Relaxed structures from a DFT study of a vacancy of Al next to interstitial H in Al2O3 (R-3c)

They can include metastable forms, forms that only their symmetry keeps from distorting, and reference structures, such as a clean host or a free molecule. Many lattices were held, and may come from another functional. Learned potentials proposed many of the starting structures, and made any amorphous part.

A supercell with the defect (75 Al, 1 H and 114 O atoms, charge -1, net moment 1 μB), relaxed in HSE06:
190
Lattice="4.7596 10.9917 -4.3321 7.1393 -9.6178 -4.3321 -11.8989 -1.374 -4.3321" pbc="T T T"
Al -0.008 0.011 -11.061
Al 0.006 -2.736 -10.567
Al -2.378 1.399 -10.602
Al 2.383 1.382 -10.576
O -0.919 -4.12 -9.755
O 4.032 -1.263 -9.754
O -3.109 -5.385 -9.745
O -3.108 -2.858 -9.748
O 1.653 -2.86 -9.749
O -0.731 -1.259 -9.74
O -3.298 0.002 -9.749
O 1.461 0.003 -9.746
O 6.219 0.001 -9.748
O -0.725 1.259 -9.746
O 4.035 1.265 -9.744
O -3.115 2.838 -9.735
O 1.658 2.858 -9.74
O -0.892 4.102 -9.734
O -3.047 5.342 -9.692
Al -4.766 -5.497 -8.895
Al -0.003 -5.497 -8.897
Al -2.381 -1.37 -8.904
Al 2.384 -1.371 -8.897
Al 7.138 -1.378 -8.905
Al -4.723 2.696 -8.869
Al 0.002 2.749 -8.904
Al 4.762 2.755 -8.901
Al -2.407 6.83 -8.947
Al -4.783 -8.238 -8.407
Al -2.382 -4.12 -8.415
Al 2.381 -4.12 -8.419
Al -4.761 -0.017 -8.425
Al 0 0.003 -8.419
Al 4.762 0.001 -8.418
Al 9.5 0.018 -8.426
Al -2.365 4.141 -8.443
Al 2.383 4.129 -8.418
Al -4.736 8.272 -8.376
O -3.836 -9.616 -7.58
O -6.424 -8.35 -7.575
O -1.651 -8.352 -7.578
O -4.025 -6.762 -7.585
O 0.727 -6.76 -7.591
O -6.21 -5.491 -7.581
O -1.458 -5.498 -7.59
O 3.304 -5.496 -7.597
O -4.026 -4.235 -7.581
O 0.725 -4.234 -7.596
O 5.493 -4.233 -7.589
O -6.4 -2.625 -7.591
O -1.65 -2.629 -7.591
O 3.109 -2.631 -7.596
O 7.873 -2.638 -7.58
O -3.837 -1.378 -7.582
O 0.921 -1.369 -7.588
O 5.688 -1.378 -7.591
O 10.428 -1.367 -7.572
O -6.41 -0.109 -7.581
O -1.652 -0.107 -7.581
O 3.108 -0.106 -7.59
O 7.865 -0.113 -7.581
O -4.033 1.467 -7.568
O 0.732 1.486 -7.578
O 5.489 1.486 -7.578
O 10.249 1.485 -7.581
O -6.218 2.744 -7.576
O -1.455 2.749 -7.574
O 8.059 2.73 -7.596
O 3.303 2.753 -7.577
O -4.032 3.993 -7.569
O 0.739 4.009 -7.568
O 5.488 4.009 -7.58
O -6.401 5.616 -7.61
O 3.106 5.612 -7.579
O -3.853 6.868 -7.588
O 0.919 6.869 -7.582
O -6.417 8.139 -7.552
O -1.661 8.133 -7.582
O -4.027 9.745 -7.571
O -1.639 5.611 -7.549
Al 4.815 5.56 -6.791
Al -2.38 -6.86 -6.734
Al 2.377 -6.858 -6.737
Al -7.274 -6.791 -6.73
Al -4.763 -2.757 -6.74
Al 4.753 -2.755 -6.737
Al 0.009 -2.749 -6.736
Al 9.512 -2.749 -6.726
Al -7.14 1.37 -6.737
Al -2.374 1.377 -6.734
Al 2.387 1.371 -6.738
Al 7.142 1.379 -6.74
Al -4.752 5.488 -6.74
Al 0.005 5.495 -6.734
Al -2.37 9.617 -6.731
Al 2.378 -9.613 -6.261
Al -4.785 -5.518 -6.253
Al -7.146 -1.383 -6.263
Al -2.382 -1.375 -6.259
Al 7.136 -1.375 -6.26
Al -9.524 2.745 -6.255
Al 0.002 2.75 -6.258
Al 4.763 2.769 -6.26
Al -2.369 6.866 -6.271
Al 2.389 6.866 -6.27
Al 0.015 -5.484 -6.244
Al 4.744 -5.486 -6.242
Al 2.381 -1.393 -6.244
Al -4.76 2.75 -6.245
O 3.846 -6.906 -5.468
O -0.767 -4.001 -5.46
O 4.058 -1.453 -5.466
H 6.902 6.151 -5.545
O 4.027 -9.733 -5.418
O 1.644 -8.142 -5.421
O 6.414 -8.14 -5.416
O -0.923 -6.865 -5.415
O -3.115 -5.61 -5.416
O 1.651 -5.618 -5.433
O 6.412 -5.612 -5.415
O -5.488 -4.008 -5.416
O 4.041 -3.999 -5.435
O -8.073 -2.752 -5.416
O -3.311 -2.744 -5.419
O 1.442 -2.745 -5.432
O 6.231 -2.745 -5.42
O -10.266 -1.518 -5.409
O -5.496 -1.484 -5.417
O -0.739 -1.475 -5.42
O -7.878 0.107 -5.414
O -3.11 0.111 -5.415
O 1.656 0.115 -5.417
O 6.416 0.114 -5.417
O -10.441 1.366 -5.415
O -5.686 1.371 -5.415
O -0.919 1.373 -5.413
O 3.841 1.387 -5.416
O -7.871 2.634 -5.417
O -3.108 2.634 -5.412
O 1.655 2.639 -5.412
O 6.412 2.631 -5.409
O -5.495 4.236 -5.421
O -0.72 4.232 -5.408
O 4.053 4.253 -5.405
O 6.236 5.445 -5.397
O -3.302 5.497 -5.42
O 1.466 5.498 -5.412
O -0.722 6.759 -5.411
O 4.043 6.763 -5.409
O 1.652 8.351 -5.414
O 6.306 8.561 -5.391
O 3.823 9.62 -5.41
Al 4.758 -8.233 -4.574
Al -2.386 -4.12 -4.583
Al -9.522 0.012 -4.559
Al -4.761 -0.004 -4.574
Al 0.004 -0.004 -4.576
Al 4.759 0.002 -4.581
Al -2.376 4.124 -4.567
Al 2.387 4.123 -4.576
Al 4.681 8.245 -4.527
Al 2.38 -4.123 -4.375
Al 2.385 -6.869 -4.114
Al -4.776 -2.757 -4.096
Al -0.003 -2.75 -4.113
Al 4.762 -2.749 -4.114
Al -7.14 1.375 -4.089
Al -2.382 1.376 -4.087
Al 2.381 1.375 -4.091
Al 0.002 5.494 -4.089
Al 4.745 5.487 -4.083
O 3.139 -5.461 -3.358
O 3.155 -2.781 -3.366
O 0.835 -4.111 -3.339
O -1.666 -2.852 -3.257
O -4.041 -1.266 -3.251
O 0.727 -1.255 -3.256
O -6.222 -0.002 -3.251
O 3.306 0.01 -3.252
O -4.04 1.258 -3.259
O -1.646 2.859 -3.256
O -1.462 -0.001 -3.247
O 0.731 1.264 -3.246
O 3.111 2.864 -3.25
O 0.927 4.121 -3.245
O 3.107 5.389 -3.243
Al 2.43 -1.451 -2.483
Al -2.39 -1.378 -2.413
Al -0.007 2.747 -2.4
Al -0.003 -0.011 -1.94
